Relaxed structures from a DFT study of Co substituting for Ru at the metastable form of the coincidence interface of RuAl(110) with O-terminated α-quartz SiO2(0001)

They can include metastable forms and reference structures, such as a clean host or a free molecule. Learned potentials proposed many of the starting structures, and made any amorphous part.

A periodic cell (Al66O72Ru66Si30), relaxed in r2SCAN with the first 38 atoms held:
234
Lattice="0 8.4365 0 -14.9137 0 0 -0.3775 -0.368 24.6038" pbc="T T T"
Si -12.149 1.539 21.187
Si -7.109 1.477 21.15
Si -4.589 5.694 21.161
Si -9.642 5.775 21.164
Si -2.191 1.655 21.312
Si -14.53 5.957 21.252
O -5.841 2.028 22.003
O -3.254 6.054 22.018
O -13.243 0.809 22.143
O -10.845 1.827 22.109
O -10.687 4.999 22.146
O -5.65 5.104 22.238
O -13.221 6.101 22.187
O -8.434 6.204 22.179
O -8.008 0.705 22.294
O -0.905 1.721 22.322
O -3.345 1.263 22.426
O -0.666 5.483 22.448
Al -5.066 1.272 23.49
Al -14.29 1.354 23.508
Al -2.251 5.518 23.451
Ru -9.938 3.483 23.61
Ru -6.444 3.463 23.625
Al -11.145 5.762 23.739
Ru -9.379 7.643 23.668
Ru -12.75 7.711 23.694
Ru -3.587 7.673 23.72
Al -10.987 1.09 23.755
Al -8.199 1.656 23.828
Ru -0.695 3.489 23.822
Al -8.128 5.328 23.751
Al -14.022 5.457 23.793
Ru -6.732 7.784 23.785
Al -2.129 1.328 23.922
Ru -3.637 3.45 23.909
Al -5.231 5.747 23.873
Ru -0.716 7.587 23.914
Ru -12.616 3.34 23.998
Ru -6.237 1.717 1.113
Ru -12.241 1.82 1.061
Ru -3.236 5.915 1.117
Ru -9.237 5.962 1.145
Ru -0.337 6.016 1.148
Ru -9.254 1.73 1.193
Ru -0.237 1.704 1.207
Ru -3.331 1.764 1.196
Al -7.757 3.845 1.174
Ru -12.21 5.931 1.181
Ru -6.295 5.97 1.186
Al -10.732 8.055 1.17
Al -4.751 8.058 1.214
Al -1.733 3.822 1.298
Al -13.813 3.898 1.328
Al -10.629 3.877 1.318
Al -4.839 3.869 1.259
Al -13.641 8.066 1.274
Al -7.775 8.07 1.272
Al -1.856 8.11 1.293
Al -13.675 1.732 3.332
Al -10.751 1.749 3.312
Al -7.722 1.722 3.308
Al -4.807 1.747 3.321
Al -1.779 1.729 3.309
Ru -9.21 3.83 3.348
Ru -3.27 3.834 3.321
Ru -12.224 3.85 3.339
Ru -6.286 3.855 3.31
Al -10.712 5.949 3.299
Al -4.74 5.946 3.267
Al -13.715 5.965 3.3
Al -7.778 5.973 3.307
Al -1.795 5.963 3.305
Ru -12.19 8.063 3.327
Ru -9.256 8.08 3.337
Ru -6.25 8.057 3.341
Ru -3.3 8.072 3.336
Ru -0.28 8.067 3.331
Ru -0.295 3.844 3.382
Ru -3.279 1.728 5.417
Ru -0.273 1.742 5.43
Al -10.773 3.843 5.427
Al -7.723 3.846 5.444
Al -4.744 3.848 5.378
Ru -9.249 5.939 5.433
Ru -0.294 5.949 5.401
Ru -12.212 5.964 5.419
Ru -6.236 5.959 5.387
Ru -3.264 5.968 5.406
Al -13.702 8.063 5.444
Al -1.775 8.072 5.427
Ru -12.21 1.725 5.463
Ru -9.24 1.749 5.458
Ru -6.252 1.746 5.468
Al -13.673 3.844 5.474
Al -1.798 3.842 5.465
Al -10.704 8.066 5.487
Al -7.755 8.07 5.463
Al -4.769 8.075 5.478
Al -7.715 5.95 7.414
Al -1.794 1.758 7.477
Ru -9.253 3.821 7.542
Ru -6.192 3.843 7.547
Ru -3.315 3.86 7.54
Al -1.75 5.947 7.525
Al -13.754 5.961 7.458
Al -10.738 5.96 7.523
Al -4.732 5.983 7.452
Ru -0.303 8.07 7.538
Al -13.702 1.734 7.578
Al -10.749 1.715 7.583
Al -7.729 1.711 7.553
Al -4.719 1.721 7.59
Ru -0.258 3.837 7.551
Ru -12.221 8.042 7.587
Ru -6.238 8.054 7.621
Ru -3.227 8.06 7.568
Ru -12.198 3.862 7.651
Ru -9.224 8.044 7.654
Ru -7.734 3.995 9.522
Al -1.778 3.979 9.481
Al -13.756 8.101 9.543
Ru -9.102 6.002 9.648
Ru -6.149 5.968 9.636
Al -4.67 8.264 9.61
Ru -9.255 1.702 9.732
Al -13.795 3.755 9.713
Al -10.556 3.83 9.717
Al -4.725 3.819 9.728
Ru -12.382 5.895 9.684
Ru -3.34 5.995 9.7
Al -1.745 7.992 9.651
Al -10.88 8.073 9.71
Al -7.639 8.143 9.744
Ru -0.426 1.736 9.763
Ru -6.26 1.825 9.778
Ru -3.101 1.814 9.804
Ru -0.224 5.947 9.848
Ru -12.249 1.741 9.872
Ru -10.777 5.897 11.443
Ru -4.827 6.693 11.495
Al -7.716 2.639 11.618
Ru -9.319 7.878 11.606
Ru -12.018 3.714 11.721
Al -13.963 1.25 11.831
Al -4.715 1.596 11.781
Al -1.373 2.696 11.825
Al -1.947 5.724 11.758
Ru -10.606 1.853 11.86
Al -7.536 5.977 11.902
Al -13.544 6.357 12.094
O -4.786 0.044 12.745
O -2.224 4.072 12.707
O -7.524 4.33 12.677
O -14.432 8.119 12.778
O -13.507 4.73 12.966
O -12.049 6.801 13.038
O -8.78 2.339 13.066
O -14.825 2.469 13.053
O -4.492 2.738 13.088
O -1.775 6.761 13.133
O -10.277 0.333 13.188
O -6.557 6.736 13.184
Si -3.441 3.682 13.805
Si -0.769 7.767 13.836
Si -8.326 3.635 13.931
Si -5.788 7.938 13.922
Si -14.008 3.582 13.988
Si -11.232 7.773 14.033
O -1.604 0.609 14.395
O -4.143 4.999 14.411
O -6.758 0.657 14.49
O -9.484 4.564 14.555
O -12.835 2.809 14.818
O -12.292 0.244 14.852
O -2.667 2.928 15.008
O -14.933 4.382 15.039
O -7.345 3.154 15.123
O -10.274 6.994 15.086
O -14.955 7.061 15.099
O -4.93 7.37 15.174
Si -2.049 1.58 15.621
Si -12.262 1.587 15.739
Si -6.994 1.687 15.718
Si -9.616 5.68 15.736
Si -4.444 5.927 15.705
Si -14.599 5.718 15.9
O -10.758 1.868 16.269
O -13.037 5.786 16.3
O -8.145 5.949 16.351
O -0.733 1.956 16.47
O -3.067 6.117 16.526
O -3.131 0.936 16.635
O -8.224 1.177 16.635
O -5.639 1.823 16.573
O -5.588 5.297 16.669
O -10.58 5.15 16.922
O -13.191 1.321 17.031
O -0.554 5.61 17.242
Si -9.643 1.423 17.372
Si -7.009 5.499 17.425
Si -4.464 1.231 17.502
Si -12.036 5.486 17.536
Si -14.666 1.481 17.65
Si -2.088 5.661 17.716
O -10.046 0.041 18.12
O -4.91 -0.16 18.174
O -7.416 4.121 18.176
O -2.495 4.193 18.226
O -0.29 0.088 18.264
O -12.568 4.194 18.341
O -9.525 2.602 18.47
O -11.979 6.758 18.534
O -6.906 6.657 18.551
O -4.199 2.292 18.698
O -14.617 2.586 18.827
O -2.134 6.722 18.936
Si -8.494 3.564 19.26
Si -5.939 7.716 19.286
Si -11.011 7.84 19.257
Si -3.426 3.533 19.358
Si -13.574 3.638 19.472
Si -1.144 7.875 19.47
O -6.797 0.483 19.918
O -11.883 0.595 19.902
O -4.43 4.639 19.943
O -9.257 4.812 19.927
O -14.435 4.841 20.109
O -2.076 0.542 20.174
O -7.818 2.751 20.467
O -10.205 7.122 20.456
O -5.12 7.059 20.497
O -2.502 3.057 20.606
O -15.032 7.324 20.585
O -12.737 2.944 20.652

A periodic cell (Al66CoO72Ru65Si30, net moment 1.5 μB), relaxed in r2SCAN with the first 38 atoms held:
234
Lattice="0 8.4365 0 -14.9137 0 0 -0.3775 -0.368 24.6038" pbc="T T T"
Si -12.149 1.539 21.187
Si -7.109 1.477 21.15
Si -4.589 5.694 21.161
Si -9.642 5.775 21.164
Si -2.191 1.655 21.312
Si -14.53 5.957 21.252
O -5.841 2.028 22.003
O -3.254 6.054 22.018
O -13.243 0.809 22.143
O -10.845 1.827 22.109
O -10.687 4.999 22.146
O -5.65 5.104 22.238
O -13.221 6.101 22.187
O -8.434 6.204 22.179
O -8.008 0.705 22.294
O -0.905 1.721 22.322
O -3.345 1.263 22.426
O -0.666 5.483 22.448
Al -5.066 1.272 23.49
Al -14.29 1.354 23.508
Al -2.251 5.518 23.451
Ru -9.938 3.483 23.61
Ru -6.444 3.463 23.625
Al -11.145 5.762 23.739
Ru -9.379 7.643 23.668
Ru -12.75 7.711 23.694
Ru -3.587 7.673 23.72
Al -10.987 1.09 23.755
Al -8.199 1.656 23.828
Ru -0.695 3.489 23.822
Al -8.128 5.328 23.751
Al -14.022 5.457 23.793
Ru -6.732 7.784 23.785
Al -2.129 1.328 23.922
Ru -3.637 3.45 23.909
Al -5.231 5.747 23.873
Ru -0.716 7.587 23.914
Ru -12.616 3.34 23.998
Ru -6.236 1.714 1.112
Ru -12.242 1.821 1.062
Ru -3.237 5.911 1.118
Ru -9.239 5.959 1.147
Ru -9.253 1.726 1.194
Ru -0.241 1.701 1.208
Ru -3.335 1.761 1.194
Al -7.757 3.843 1.176
Ru -12.211 5.908 1.172
Ru -6.296 5.968 1.188
Ru -0.338 6.013 1.151
Al -10.733 8.051 1.168
Al -4.752 8.054 1.214
Al -1.734 3.82 1.303
Al -13.831 3.89 1.341
Al -10.617 3.868 1.325
Al -4.842 3.868 1.26
Al -13.641 8.062 1.272
Al -7.779 8.066 1.275
Al -1.856 8.107 1.292
Al -13.676 1.73 3.337
Al -10.753 1.746 3.318
Al -7.726 1.719 3.307
Al -4.811 1.745 3.321
Al -1.781 1.725 3.308
Ru -12.226 3.848 3.338
Ru -3.274 3.833 3.322
Ru -6.288 3.855 3.313
Al -10.711 5.944 3.306
Al -4.74 5.945 3.27
Al -13.719 5.96 3.309
Al -7.785 5.971 3.31
Al -1.796 5.962 3.308
Ru -12.194 8.057 3.324
Ru -9.261 8.076 3.338
Ru -6.252 8.054 3.339
Ru -3.301 8.071 3.334
Ru -0.28 8.063 3.331
Ru -9.21 3.827 3.355
Ru -0.302 3.841 3.391
Ru -3.283 1.73 5.414
Ru -0.277 1.738 5.43
Al -10.773 3.838 5.435
Al -4.749 3.845 5.384
Ru -9.248 5.935 5.447
Ru -0.303 5.946 5.415
Ru -12.213 5.959 5.426
Ru -6.243 5.954 5.388
Ru -3.265 5.965 5.411
Al -13.705 8.058 5.449
Al -1.777 8.069 5.425
Ru -12.214 1.72 5.471
Ru -9.242 1.744 5.459
Ru -6.258 1.743 5.464
Al -13.672 3.84 5.479
Al -7.732 3.843 5.454
Al -1.804 3.841 5.468
Al -10.71 8.06 5.489
Al -7.761 8.065 5.46
Al -4.771 8.073 5.468
Al -7.697 5.959 7.447
Al -1.792 1.753 7.473
Ru -6.206 3.833 7.546
Ru -3.317 3.849 7.538
Al -13.754 5.952 7.462
Al -10.741 5.952 7.538
Al -4.736 5.982 7.45
Ru -3.233 8.066 7.55
Ru -0.315 8.059 7.549
Al -13.717 1.727 7.58
Al -10.751 1.712 7.585
Al -7.735 1.711 7.561
Al -4.723 1.72 7.59
Ru -9.248 3.824 7.565
Ru -0.272 3.835 7.551
Al -1.773 5.948 7.567
Ru -12.226 8.037 7.591
Ru -6.241 8.07 7.593
Ru -12.197 3.851 7.656
Ru -9.223 8.041 7.652
Ru -7.718 3.978 9.538
Al -1.793 3.986 9.489
Ru -9.103 6.01 9.65
Ru -6.116 5.976 9.637
Al -13.767 8.101 9.551
Al -4.676 8.216 9.595
Ru -9.258 1.694 9.726
Al -13.801 3.725 9.69
Al -4.727 3.799 9.724
Ru -12.397 5.883 9.701
Ru -3.393 5.987 9.723
Al -1.773 7.954 9.673
Al -10.882 8.052 9.705
Al -7.612 8.116 9.749
Ru -0.455 1.728 9.779
Ru -6.249 1.798 9.781
Ru -3.101 1.786 9.782
Al -10.555 3.842 9.753
Ru -0.193 5.932 9.844
Ru -12.25 1.713 9.859
Ru -10.787 5.925 11.475
Al -7.721 2.564 11.622
Co -4.806 6.683 11.634
Ru -9.315 7.898 11.598
Ru -12.102 3.687 11.701
Al -1.944 5.735 11.726
Al -13.943 1.251 11.84
Al -4.706 1.598 11.781
Al -1.326 2.718 11.844
Al -7.512 5.967 11.832
Ru -10.658 1.831 11.861
Al -13.541 6.371 12.113
O -7.521 4.333 12.647
O -2.192 4.081 12.71
O -4.72 0.093 12.77
O -14.423 8.118 12.783
O -4.484 2.794 13.039
O -13.506 4.741 12.982
O -8.804 2.352 13.062
O -14.81 2.47 13.074
O -12.053 6.802 13.071
O -6.469 6.755 13.057
O -1.765 6.76 13.114
O -10.289 0.326 13.187
Si -3.425 3.697 13.789
Si -0.77 7.766 13.83
Si -8.323 3.65 13.907
Si -5.761 7.958 13.876
Si -13.999 3.588 14.005
Si -11.237 7.779 14.056
O -1.604 0.609 14.386
O -4.121 5.018 14.398
O -6.781 0.638 14.452
O -9.472 4.586 14.54
O -12.826 2.827 14.842
O -12.295 0.255 14.867
O -2.678 2.922 14.996
O -7.342 3.148 15.094
O -14.934 4.384 15.05
O -10.269 7.009 15.106
O -14.961 7.062 15.097
O -4.963 7.363 15.159
Si -2.052 1.578 15.612
Si -7 1.674 15.682
Si -9.612 5.684 15.736
Si -4.447 5.934 15.696
Si -12.261 1.597 15.756
Si -14.603 5.724 15.905
O -10.756 1.872 16.28
O -13.041 5.794 16.306
O -8.142 5.946 16.355
O -5.64 1.801 16.535
O -0.737 1.955 16.463
O -3.076 6.135 16.526
O -3.131 0.933 16.627
O -8.224 1.176 16.615
O -5.585 5.288 16.659
O -10.583 5.141 16.912
O -13.194 1.328 17.043
O -0.563 5.621 17.244
Si -9.633 1.422 17.37
Si -7.001 5.497 17.424
Si -4.471 1.231 17.484
Si -12.034 5.486 17.534
Si -14.674 1.485 17.65
Si -2.098 5.67 17.714
O -10.034 0.043 18.124
O -4.909 -0.154 18.173
O -7.404 4.122 18.181
O -2.504 4.199 18.219
O -0.298 0.093 18.265
O -12.567 4.195 18.342
O -9.51 2.601 18.467
O -6.896 6.657 18.547
O -11.967 6.758 18.53
O -4.213 2.303 18.673
O -14.626 2.593 18.825
O -2.142 6.725 18.939
Si -3.434 3.533 19.348
Si -8.486 3.567 19.261
Si -5.935 7.718 19.285
Si -11.004 7.842 19.257
Si -13.576 3.638 19.47
Si -1.147 7.875 19.471
O -6.798 0.482 19.918
O -11.879 0.596 19.902
O -4.433 4.638 19.943
O -9.254 4.813 19.926
O -14.435 4.841 20.109
O -2.079 0.538 20.179
O -7.816 2.754 20.472
O -10.203 7.124 20.459
O -5.118 7.06 20.497
O -2.509 3.05 20.594
O -15.032 7.322 20.582
O -12.741 2.942 20.651

A periodic cell (Al66CoO72Ru65Si30, net moment 1.2 μB), relaxed in r2SCAN with the first 38 atoms held:
234
Lattice="0 8.4365 0 -14.9137 0 0 -0.3775 -0.368 24.6038" pbc="T T T"
Si -12.149 1.539 21.187
Si -7.109 1.477 21.15
Si -4.589 5.694 21.161
Si -9.642 5.775 21.164
Si -2.191 1.655 21.312
Si -14.53 5.957 21.252
O -5.841 2.028 22.003
O -3.254 6.054 22.018
O -13.243 0.809 22.143
O -10.845 1.827 22.109
O -10.687 4.999 22.146
O -5.65 5.104 22.238
O -13.221 6.101 22.187
O -8.434 6.204 22.179
O -8.008 0.705 22.294
O -0.905 1.721 22.322
O -3.345 1.263 22.426
O -0.666 5.483 22.448
Al -5.066 1.272 23.49
Al -14.29 1.354 23.508
Al -2.251 5.518 23.451
Ru -9.938 3.483 23.61
Ru -6.444 3.463 23.625
Al -11.145 5.762 23.739
Ru -9.379 7.643 23.668
Ru -12.75 7.711 23.694
Ru -3.587 7.673 23.72
Al -10.987 1.09 23.755
Al -8.199 1.656 23.828
Ru -0.695 3.489 23.822
Al -8.128 5.328 23.751
Al -14.022 5.457 23.793
Ru -6.732 7.784 23.785
Al -2.129 1.328 23.922
Ru -3.637 3.45 23.909
Al -5.231 5.747 23.873
Ru -0.716 7.587 23.914
Ru -12.616 3.34 23.998
Ru -6.238 1.718 1.112
Ru -12.246 1.821 1.06
Ru -3.237 5.911 1.118
Ru -9.243 5.96 1.143
Ru -9.256 1.729 1.189
Ru -0.246 1.704 1.209
Ru -3.335 1.761 1.193
Al -7.759 3.845 1.171
Ru -12.216 5.909 1.172
Ru -6.296 5.968 1.186
Ru -0.341 6.01 1.152
Al -10.739 8.052 1.159
Al -4.751 8.056 1.206
Al -1.739 3.82 1.304
Al -13.832 3.89 1.344
Al -10.621 3.87 1.323
Al -4.843 3.869 1.26
Al -13.653 8.063 1.264
Al -7.777 8.069 1.264
Al -1.854 8.107 1.286
Al -13.686 1.734 3.331
Al -10.765 1.748 3.308
Al -7.728 1.718 3.297
Al -4.805 1.748 3.318
Al -1.791 1.729 3.31
Ru -3.282 3.838 3.327
Ru -12.227 3.852 3.341
Ru -6.294 3.859 3.316
Al -10.719 5.947 3.306
Al -4.742 5.948 3.269
Al -13.73 5.96 3.315
Al -7.79 5.978 3.299
Al -1.794 5.961 3.313
Ru -12.21 8.059 3.304
Ru -9.271 8.078 3.309
Ru -6.249 8.058 3.317
Ru -3.295 8.069 3.323
Ru -0.288 8.065 3.331
Ru -9.212 3.831 3.353
Ru -0.308 3.84 3.392
Ru -3.289 1.738 5.426
Ru -0.289 1.738 5.43
Ru -9.254 1.756 5.434
Ru -6.256 1.753 5.45
Al -4.758 3.85 5.401
Ru -9.251 5.939 5.435
Ru -0.309 5.948 5.432
Ru -12.226 5.954 5.43
Ru -6.256 5.954 5.379
Ru -3.265 5.96 5.415
Al -13.719 8.056 5.442
Al -10.751 8.063 5.419
Al -7.767 8.072 5.399
Al -4.748 8.071 5.418
Al -1.787 8.07 5.43
Ru -12.231 1.728 5.457
Al -13.684 3.844 5.478
Al -10.767 3.843 5.452
Al -7.745 3.847 5.466
Al -1.81 3.842 5.472
Al -4.759 5.974 7.435
Al -7.741 1.734 7.523
Al -1.802 1.749 7.491
Ru -0.287 3.839 7.546
Al -13.744 5.947 7.499
Al -10.738 5.946 7.532
Al -7.703 5.973 7.467
Ru -9.282 8.06 7.505
Ru -6.214 8.086 7.479
Ru -3.252 8.069 7.548
Al -13.738 1.73 7.568
Al -10.766 1.737 7.554
Al -4.74 1.739 7.602
Ru -9.227 3.845 7.607
Ru -6.233 3.843 7.572
Ru -3.323 3.848 7.551
Al -1.793 5.951 7.593
Ru -12.243 8.053 7.564
Ru -0.328 8.052 7.553
Ru -12.208 3.84 7.65
Al -7.746 8.069 9.353
Al -1.802 3.963 9.496
Al -13.764 8.065 9.546
Ru -7.696 3.935 9.63
Ru -6.126 6.014 9.648
Al -10.829 8.033 9.627
Al -4.704 8.163 9.606
Ru -9.282 1.703 9.669
Al -13.785 3.762 9.657
Al -4.795 3.786 9.725
Ru -12.293 5.901 9.731
Ru -9.159 5.973 9.693
Ru -3.423 5.957 9.688
Al -1.797 7.959 9.674
Ru -6.285 1.724 9.789
Ru -0.431 1.729 9.778
Ru -3.142 1.769 9.805
Al -10.6 3.822 9.765
Ru -0.202 5.926 9.84
Ru -12.284 1.697 9.864
Ru -6.82 8.232 11.542
Ru -10.712 5.913 11.57
Ru -9.152 8.015 11.566
Al -7.867 2.415 11.686
Co -12.086 3.712 11.7
Al -1.888 5.723 11.71
Al -4.647 1.62 11.81
Ru -10.786 1.723 11.769
Al -1.337 2.689 11.838
Al -13.953 1.218 11.85
Al -7.236 5.684 11.878
Al -13.503 6.267 12.045
O -7.42 4.14 12.743
O -2.182 4.083 12.695
O -4.981 0.148 12.781
O -14.423 8.115 12.78
O -13.405 4.599 12.877
O -10.351 0.239 13.075
O -14.811 2.435 13.075
O -8.979 2.36 13.124
O -4.456 2.792 13.076
O -12.078 6.717 13.117
O -1.764 6.751 13.097
O -6.693 6.711 13.268
Si -3.388 3.701 13.805
Si -0.766 7.757 13.815
Si -13.96 3.544 13.974
Si -8.365 3.585 13.97
Si -11.254 7.741 14.046
Si -5.836 7.893 13.984
O -1.622 0.588 14.38
O -4.099 4.995 14.434
O -9.446 4.641 14.528
O -6.84 0.543 14.648
O -12.804 2.803 14.845
O -12.274 0.249 14.859
O -2.617 2.927 14.997
O -14.881 4.413 14.969
O -10.237 7.041 15.097
O -14.965 7.068 15.099
O -7.437 3.079 15.191
O -4.894 7.347 15.171
Si -2.024 1.568 15.61
Si -9.587 5.717 15.74
Si -4.418 5.911 15.723
Si -12.228 1.582 15.759
Si -7.014 1.644 15.809
Si -14.58 5.723 15.878
O -10.718 1.853 16.279
O -13.022 5.802 16.29
O -0.688 1.929 16.439
O -8.125 5.968 16.374
O -3.107 0.953 16.644
O -5.615 1.84 16.583
O -3.053 6.119 16.555
O -5.576 5.282 16.674
O -8.189 1.158 16.799
O -10.569 5.17 16.908
O -13.153 1.313 17.054
O -0.537 5.569 17.216
Si -9.648 1.418 17.431
Si -6.994 5.49 17.438
Si -4.445 1.237 17.509
Si -12.028 5.485 17.528
Si -14.641 1.475 17.646
Si -2.059 5.647 17.723
O -10.071 0.031 18.148
O -4.9 -0.156 18.173
O -7.425 4.11 18.174
O -2.476 4.183 18.236
O -15.184 0.088 18.269
O -12.561 4.187 18.323
O -9.57 2.613 18.516
O -11.991 6.74 18.547
O -6.879 6.64 18.571
O -4.185 2.289 18.715
O -14.613 2.592 18.813
O -2.093 6.709 18.94
Si -8.501 3.566 19.267
Si -5.925 7.719 19.291
Si -11.035 7.826 19.276
Si -3.417 3.536 19.366
Si -13.567 3.64 19.462
Si -1.126 7.88 19.474
O -6.792 0.482 19.92
O -11.908 0.585 19.908
O -4.425 4.644 19.939
O -9.247 4.828 19.923
O -14.426 4.847 20.101
O -2.069 0.546 20.169
O -7.819 2.753 20.471
O -10.223 7.122 20.477
O -5.105 7.068 20.504
O -12.734 2.944 20.645
O -2.499 3.064 20.619
O -15.022 7.333 20.597

A periodic cell (Al66CoO72Ru65Si30, net moment 6.6 μB), relaxed in r2SCAN with the first 38 atoms held:
234
Lattice="0 8.4365 0 -14.9137 0 0 -0.3775 -0.368 24.6038" pbc="T T T"
Si -12.149 1.539 21.187
Si -7.109 1.477 21.15
Si -4.589 5.694 21.161
Si -9.642 5.775 21.164
Si -2.191 1.655 21.312
Si -14.53 5.957 21.252
O -5.841 2.028 22.003
O -3.254 6.054 22.018
O -13.243 0.809 22.143
O -10.845 1.827 22.109
O -10.687 4.999 22.146
O -5.65 5.104 22.238
O -13.221 6.101 22.187
O -8.434 6.204 22.179
O -8.008 0.705 22.294
O -0.905 1.721 22.322
O -3.345 1.263 22.426
O -0.666 5.483 22.448
Al -5.066 1.272 23.49
Al -14.29 1.354 23.508
Al -2.251 5.518 23.451
Ru -9.938 3.483 23.61
Ru -6.444 3.463 23.625
Al -11.145 5.762 23.739
Ru -9.379 7.643 23.668
Ru -12.75 7.711 23.694
Ru -3.587 7.673 23.72
Al -10.987 1.09 23.755
Al -8.199 1.656 23.828
Ru -0.695 3.489 23.822
Al -8.128 5.328 23.751
Al -14.022 5.457 23.793
Ru -6.732 7.784 23.785
Al -2.129 1.328 23.922
Ru -3.637 3.45 23.909
Al -5.231 5.747 23.873
Ru -0.716 7.587 23.914
Ru -12.616 3.34 23.998
Ru -6.237 1.716 1.112
Ru -12.248 1.822 1.058
Ru -3.238 5.909 1.118
Ru -9.243 5.959 1.143
Ru -9.258 1.728 1.189
Ru -0.247 1.704 1.209
Ru -3.336 1.761 1.192
Al -7.76 3.844 1.169
Ru -12.217 5.907 1.171
Ru -6.297 5.968 1.186
Ru -0.341 6.007 1.152
Al -10.742 8.051 1.157
Al -4.75 8.054 1.205
Al -1.74 3.818 1.308
Al -13.833 3.889 1.346
Al -10.622 3.869 1.323
Al -4.844 3.868 1.261
Al -13.656 8.061 1.264
Al -7.778 8.068 1.264
Al -1.853 8.105 1.286
Al -13.689 1.731 3.332
Al -10.767 1.745 3.306
Al -7.73 1.714 3.295
Al -4.806 1.745 3.316
Al -1.793 1.726 3.31
Ru -12.226 3.85 3.345
Ru -3.286 3.835 3.333
Ru -6.296 3.856 3.317
Al -10.72 5.944 3.3
Al -4.742 5.945 3.268
Al -13.733 5.957 3.312
Al -7.792 5.976 3.297
Al -1.797 5.957 3.313
Ru -12.213 8.055 3.304
Ru -9.275 8.075 3.305
Ru -6.249 8.054 3.316
Ru -3.295 8.067 3.322
Ru -0.291 8.062 3.334
Ru -9.213 3.827 3.354
Ru -0.31 3.837 3.394
Ru -9.256 1.743 5.427
Ru -6.257 1.739 5.444
Ru -3.293 1.735 5.427
Ru -0.293 1.73 5.431
Al -4.771 3.842 5.415
Ru -12.225 5.943 5.423
Ru -9.256 5.935 5.429
Ru -0.313 5.943 5.43
Ru -6.257 5.952 5.371
Ru -3.27 5.951 5.419
Al -13.718 8.05 5.443
Al -10.754 8.056 5.418
Al -7.774 8.064 5.394
Al -4.745 8.063 5.415
Al -1.794 8.062 5.434
Ru -12.232 1.723 5.456
Al -13.692 3.836 5.479
Al -10.758 3.833 5.469
Al -7.746 3.839 5.462
Al -1.808 3.836 5.476
Al -4.771 5.963 7.445
Al -7.748 1.737 7.517
Al -1.806 1.74 7.49
Al -13.747 5.944 7.487
Al -10.745 5.933 7.536
Al -7.702 5.965 7.454
Ru -9.286 8.049 7.501
Ru -6.22 8.087 7.462
Al -13.738 1.715 7.567
Al -10.762 1.735 7.556
Al -4.746 1.74 7.608
Ru -12.227 3.837 7.641
Ru -9.22 3.849 7.597
Ru -6.243 3.837 7.558
Ru -3.319 3.843 7.551
Ru -0.287 3.829 7.556
Al -1.795 5.945 7.593
Ru -12.237 8.037 7.563
Ru -0.33 8.047 7.554
Ru -3.263 8.063 7.551
Al -7.747 8.066 9.344
Al -1.81 3.958 9.498
Al -13.755 8.07 9.547
Co -7.689 3.898 9.558
Ru -6.183 5.985 9.638
Al -10.827 8.022 9.642
Al -4.746 8.145 9.597
Ru -9.262 1.701 9.679
Al -13.789 3.734 9.69
Al -10.586 3.816 9.719
Al -4.81 3.795 9.709
Ru -12.324 5.89 9.731
Ru -9.137 5.95 9.679
Ru -3.422 5.952 9.685
Al -1.805 7.948 9.67
Ru -12.262 1.686 9.813
Ru -6.312 1.743 9.799
Ru -0.441 1.714 9.778
Ru -3.147 1.758 9.8
Ru -0.198 5.923 9.823
Ru -10.684 5.877 11.537
Ru -6.823 8.228 11.534
Ru -9.13 8 11.576
Al -7.846 2.503 11.654
Ru -12.105 3.677 11.682
Al -1.886 5.718 11.697
Al -13.914 1.265 11.844
Al -4.667 1.636 11.796
Ru -10.717 1.763 11.793
Al -1.334 2.685 11.842
Al -7.246 5.707 11.863
Al -13.492 6.354 12.092
O -2.183 4.085 12.69
O -7.43 4.154 12.708
O -4.991 0.163 12.777
O -14.387 8.114 12.774
O -13.506 4.722 12.959
O -10.29 0.25 13.089
O -8.936 2.359 13.113
O -14.818 2.455 13.084
O -4.469 2.81 13.06
O -12.02 6.743 13.1
O -1.734 6.753 13.076
O -6.683 6.708 13.264
Si -3.392 3.701 13.796
Si -0.744 7.753 13.807
Si -13.992 3.577 13.996
Si -8.344 3.593 13.964
Si -11.213 7.76 14.045
Si -5.834 7.896 13.98
O -1.601 0.579 14.376
O -4.089 4.996 14.438
O -9.427 4.643 14.525
O -6.841 0.54 14.65
O -12.248 0.277 14.833
O -12.811 2.832 14.842
O -2.626 2.906 14.978
O -14.918 4.38 15.044
O -10.223 7.048 15.112
O -14.945 7.052 15.084
O -7.402 3.091 15.172
O -4.887 7.349 15.164
Si -2.025 1.558 15.602
Si -12.23 1.603 15.745
Si -9.577 5.717 15.742
Si -4.41 5.916 15.723
Si -7.007 1.65 15.802
Si -14.582 5.72 15.896
O -10.725 1.877 16.28
O -13.019 5.793 16.291
O -0.701 1.924 16.443
O -8.115 5.965 16.377
O -3.111 0.94 16.63
O -5.614 1.84 16.585
O -3.046 6.126 16.555
O -5.567 5.286 16.676
O -8.197 1.183 16.784
O -10.562 5.163 16.903
O -13.16 1.311 17.032
O -0.53 5.617 17.245
Si -9.653 1.433 17.427
Si -6.985 5.49 17.442
Si -4.44 1.236 17.506
Si -12.02 5.483 17.526
Si -14.642 1.475 17.64
Si -2.059 5.663 17.732
O -10.068 0.044 18.144
O -4.897 -0.154 18.176
O -7.416 4.109 18.177
O -2.467 4.194 18.24
O -15.18 0.09 18.272
O -12.551 4.189 18.33
O -9.569 2.622 18.517
O -11.979 6.743 18.539
O -6.874 6.64 18.573
O -4.17 2.292 18.704
O -14.605 2.596 18.804
O -2.109 6.722 18.951
Si -8.497 3.569 19.268
Si -5.922 7.721 19.293
Si -11.029 7.831 19.272
Si -3.41 3.54 19.364
Si -13.563 3.642 19.462
Si -1.126 7.884 19.476
O -6.791 0.484 19.919
O -11.906 0.586 19.907
O -4.424 4.644 19.938
O -9.242 4.831 19.923
O -14.424 4.847 20.101
O -2.067 0.552 20.167
O -7.818 2.753 20.472
O -10.219 7.124 20.473
O -5.104 7.07 20.507
O -12.736 2.944 20.647
O -2.498 3.066 20.621
O -15.023 7.333 20.598
